Relaxed point defects in Ag2CdZn3Ga2S8 (P1)

Each is one defect in a periodic cell, named by the atoms that it adds and removes. Nearby atoms may have rearranged, and its site needn't be the most stable one. Unless it was free, the lattice is the bulk crystal's, which may come from another functional.

Ga in place of one Zn atom (Ag8Cd4Ga9S32Zn11, charge -1), relaxed in r2SCAN:
64
Lattice="-6.4215 6.6469 7.9221 -6.4219 -6.6708 -7.9201 6.4132 -6.6933 7.9127" pbc="T T T"
S -4.17 -6.931 -3.938
S -7.109 -4.61 -3.811
Ag -3.261 -4.507 -3.789
Zn -3.276 -7.836 -1.954
Zn -6.382 -3.36 -1.969
S -4.083 -3.165 -1.821
S -1.029 -11.082 -0.075
Ag -6.388 -6.713 -0.054
S -3.885 -6.557 -0.053
S -7.345 -4.343 -0.1
Ga -3.244 -4.331 -0.086
S -0.956 -4.343 -0.119
S -4.189 0.323 0.638
Zn -3.279 -7.647 1.942
S -3.886 -3.329 1.878
Cd -0.027 -10.047 1.996
S -0.969 -7.692 1.989
Cd -6.414 -3.395 2.036
Cd 0.007 -3.38 1.989
Zn -9.659 -1.134 1.985
Zn -3.21 -1.098 2.129
S -7.333 -1.042 2.108
S -0.884 -1.008 2.11
S 2.125 -6.895 3.624
Ga -0.094 -6.771 3.856
S -4.153 -6.88 3.973
Ga -6.476 -0.158 4.015
Ga -0.041 -0.115 4.018
Ag -3.236 2.087 3.984
S -7.137 -4.66 4.106
S -0.73 -4.595 4.081
Ag 3.16 -4.635 4.12
Ag -3.257 -4.512 4.051
S -4.185 -0.289 4.102
S -7.128 2.009 4.1
S -0.906 -7.912 5.686
S -7.349 -1.274 5.812
S -0.887 -1.244 5.813
Zn -3.253 -7.849 5.915
Zn -6.363 3.224 5.93
Zn -6.504 -3.439 5.983
Zn -0.033 -3.41 5.958
Zn -3.238 -1.199 5.991
Ga 3.134 -7.202 6.066
S -4.156 -3.358 6.126
S -4.04 3.316 6.084
S 2.299 -3.354 6.157
Ag -0.076 -6.81 7.731
S -0.995 -4.388 7.81
Ag -6.364 -0.038 7.811
S -3.872 -6.686 7.905
Ga -3.259 -4.475 7.9
S -3.858 0.051 7.855
Ga -3.187 2.253 7.901
Ga 3.117 -4.371 8.061
S -3.909 -3.418 9.795
Zn -3.249 -1.169 9.753
S -3.878 3.291 9.813
Cd -0.028 -3.425 9.927
S 2.492 -3.179 9.889
S -0.908 -1.045 10.002
Ga -0.024 -0.169 11.921
S -0.747 -1.34 13.681
Ag 0.016 -0.107 15.729
